Relaxed surfaces of MgZn3O4 (Cm)

Miller indices refer to the conventional cell with roughly a = 11.8 Å, b = 3.3 Å, c = 5.6 Å, beta = 118.4°. A slab's termination, or an adsorbate's site, needn't be the most stable one. Unless it was free, the lattice is the bulk crystal's, which may come from another functional.

A (010) slab with H2O added as an adsorbate (H2Mg5O21Zn15), relaxed in r2SCAN with the first 24 atoms held:
43
Lattice="5.6082 0 0 -0.002 10.3632 0 0 0 20.8207" pbc="T T F"
O 3.715 0.626 5.922
O 0.006 3.169 5.909
O 3.708 5.818 5.937
O 0.024 8.469 5.91
Mg 5.501 10.343 5.993
Zn 5.382 5.014 6.136
Zn 3.98 7.651 6.134
Zn 3.883 2.459 6.183
O 0.91 0.613 7.522
Zn 0.947 2.583 7.518
O 2.787 3.258 7.547
Mg 2.735 5.225 7.501
O 0.875 5.806 7.528
Zn 0.926 7.795 7.483
O 2.808 8.372 7.527
Zn 2.781 10.355 7.497
Mg 5.605 0.011 9.16
O 3.719 0.609 9.16
Zn 3.716 2.582 9.16
O 5.598 3.206 9.16
Zn 5.537 5.207 9.16
O 3.659 5.79 9.16
Zn 3.753 7.771 9.16
O 0.012 8.398 9.16
Zn 2.785 0.001 10.828
O 0.9 0.606 10.787
Zn 0.975 2.559 10.772
O 2.813 3.258 10.786
Mg 2.741 5.229 10.82
O 0.887 5.815 10.783
Zn 0.918 7.819 10.842
O 2.805 8.382 10.793
Zn 3.969 2.484 12.109
Zn 5.407 5.053 12.188
Zn 3.969 7.651 12.185
O 3.701 0.664 12.437
O 0.085 3.202 12.426
O 3.715 5.808 12.385
O 0.002 8.473 12.399
Mg 5.569 0.007 12.467
H 2.17 0.889 13.382
H 0.998 1.956 13.485
O 1.235 1.024 13.69
